Relaxed surfaces of GdLu3O6 (R3)

Miller indices refer to the conventional cell with roughly a = 5.7 Å, c = 14.8 Å. A slab's termination, or an adsorbate's site, needn't be the most stable one. Unless it was free, the lattice is the bulk crystal's, which may come from another functional.

A (01-12) slab (3 Gd, 9 Lu and 18 O atoms, net moment 21 μB), relaxed in r2SCAN with the first 10 atoms held:
30
Lattice="5.6971 0 0 0 5.9625 0 0 0 26.0678" pbc="T T F"
O 3.718 1.175 11.805
O 4.8 4.13 11.888
Lu 0 2.034 12.154
Lu 2.849 5.047 12.176
O 1.147 0.381 13.006
O 1.642 3.417 12.965
Lu 0 4.708 13.923
Gd 2.849 1.796 13.969
O 4.952 2.561 14.26
O 3.68 5.512 14.263
O 1.909 0.828 7.873
O 0.913 3.834 7.855
Lu 2.727 4.822 8.128
Lu 0.129 1.869 8.15
O 4.485 0.226 8.784
O 4.011 3.154 8.858
Lu 2.897 1.511 9.755
Gd 5.647 4.577 9.811
O 0.81 2.191 10.16
O 2.139 5.22 10.15
O 0.839 4.475 15.949
O 1.955 1.454 15.992
Lu 5.632 2.288 16.318
Lu 2.895 5.232 16.3
O 4.498 0.641 17.14
O 3.978 3.569 17.165
Lu 2.698 1.914 17.923
Gd 0.128 4.941 18.058
O 0.863 2.861 18.276
O 2.056 5.859 18.299

A (0001) slab (3 Gd, 9 Lu and 18 O atoms, net moment 21 μB), relaxed in r2SCAN with the first 10 atoms held:
30
Lattice="5.6971 0 0 -2.8485 4.9338 0 0 0 29.4975" pbc="T T F"
Gd 0 3.289 12.663
O 1.642 0.087 13.462
O 4.8 1.379 13.462
O 2.103 3.468 13.462
Lu 2.849 1.645 14.386
Lu 0 0 15.067
O 3.68 0.16 15.925
O 1.147 1.667 15.925
O 3.718 3.107 15.925
Lu 0 3.289 16.834
Gd 0 0 7.899
O 2 0.082 8.518
O 4.625 1.691 8.518
O 1.92 3.16 8.518
Lu 0 3.289 9.477
Lu 2.849 1.645 9.904
O 0.866 1.797 10.954
O -1.725 3.286 10.954
O 0.859 4.785 10.954
Lu 0 0 11.845
Gd 2.849 1.645 17.608
O -0.738 1.786 18.46
O 1.671 3.401 18.46
O -0.933 4.68 18.46
Lu 0 0 19.535
Lu 0 3.289 19.964
O 3.872 0.027 20.901
O 0.936 1.567 20.901
O 3.738 3.34 20.901
Lu 2.849 1.645 21.529

A (11-20) slab (4 Gd, 12 Lu and 24 O atoms, net moment 28 μB), relaxed in r2SCAN with the first 15 atoms held:
40
Lattice="5.9625 0 0 0.519 8.2303 0 0 0 26.2793" pbc="T T F"
O 5.282 3.279 10.999
Lu 4.756 1.174 11.745
Lu 1.467 2.942 11.745
Lu 5.047 5.31 11.745
Gd 1.796 7.103 11.745
O 1.175 4.94 12.615
O 5.512 7.397 12.576
O 3.103 2.025 12.892
O 0.177 1.984 13.387
O 4.13 5.022 13.697
O 2.561 7.395 13.848
Lu 1.807 1.195 14.593
Gd 4.518 2.988 14.593
Lu 2.034 5.289 14.593
Lu 4.708 7.057 14.593
O 6.079 1.932 7.873
O 4.13 5.045 8.144
O 2.567 7.375 8.304
Lu 1.657 1.138 8.949
Gd 4.6 2.997 8.896
Lu 2.131 5.333 8.922
Lu 4.616 7.02 8.94
O 2.247 3.255 9.669
O 3.866 0.84 9.751
O 6.341 6.139 10.042
O 3.411 6.083 10.569
O 0.87 0.901 10.898
O 3.86 0.837 15.394
O 2.273 3.266 15.422
O 6.313 6.069 15.645
O 3.479 6.209 16.291
O 0.662 0.899 16.375
O 5.194 3.178 16.976
Lu 4.537 1.042 17.378
Lu 1.464 2.882 17.359
Lu 5.323 5.423 17.398
Gd 1.945 7.36 17.557
O 1.332 4.904 18.039
O 2.583 1.187 18.19
O 5.742 7.414 18.164

A (10-14) slab (8 Gd, 24 Lu and 48 O atoms, net moment 56 μB), relaxed in r2SCAN with the first 36 atoms held:
80
Lattice="10.0232 0 0 3.5469 9.3746 0 0 0 27.3392" pbc="T T F"
O 4.162 0.319 11.602
O 8.451 1.366 11.632
O 10.947 5.006 11.602
O 5.213 6.053 11.632
Lu 6.241 0.849 11.964
Lu 9.614 3.18 11.995
Lu 3.002 5.536 11.964
Lu 6.376 7.867 11.995
Gd 2.687 1.856 12.347
Gd 9.472 6.544 12.347
Lu 6.039 4.172 12.413
Lu 12.824 8.859 12.413
O 8.158 4.579 12.83
O 4.92 9.266 12.83
O 3.828 3.734 12.862
O 10.613 8.422 12.862
O 6.119 2.231 13.641
O 2.88 6.918 13.641
O 10.88 2.659 13.699
O 7.642 7.347 13.699
O 9.019 0.212 14.577
O 3.285 1.259 14.607
O 5.781 4.9 14.577
O 10.07 5.946 14.607
Lu 1.075 0.742 14.94
Lu 7.86 5.43 14.94
Lu 4.448 3.073 14.97
Lu 11.233 7.76 14.97
Gd 7.545 1.75 15.322
Gd 4.306 6.437 15.322
Lu 10.896 4.065 15.388
Lu 7.658 8.752 15.388
O 8.685 3.628 15.837
O 2.992 4.472 15.806
O 5.447 8.315 15.837
O 9.777 9.159 15.806
O 3.426 7.224 7.961
O 7.143 7.342 8.151
O 6.276 4.45 8.62
O 9.279 0.665 8.671
O 3.447 1.461 8.653
O 10.33 6.242 8.754
Lu 8.172 5.728 8.945
Lu 11.807 7.975 8.952
Lu 1.345 0.891 9.099
Gd 5.016 6.589 9.091
Lu 4.644 3.2 9.206
Gd 7.803 2.023 9.42
Lu 7.869 8.933 9.39
O 6.472 0.124 9.607
Lu 11.172 4.508 9.576
O 9.086 3.817 9.804
O 3.307 4.64 9.816
O 5.626 8.617 10.029
O 1.278 2.371 10.591
O 8.018 6.974 10.693
O 5.918 2.707 10.796
O 12.65 7.441 10.789
O 1.026 2.151 16.595
O 5.736 2.554 16.624
O 7.761 6.837 16.561
O 12.532 7.272 16.673
O 8.197 1.151 17.461
O 10.626 4.904 17.517
O 4.833 5.869 17.593
Lu 2.753 5.171 17.803
Lu 5.955 7.701 17.838
O 7.428 9.317 17.755
Lu 5.963 0.62 18.031
Lu 9.139 3.066 18.062
Gd 9.202 6.385 18.169
Lu 12.507 8.768 18.21
Lu 5.73 3.795 18.409
Gd 2.13 1.678 18.532
O 3.527 3.498 18.665
O 7.805 4.731 18.654
O 4.545 8.9 18.729
O 10.518 8.138 18.765
O 6.141 2.095 19.4
O 10.473 2.45 19.445
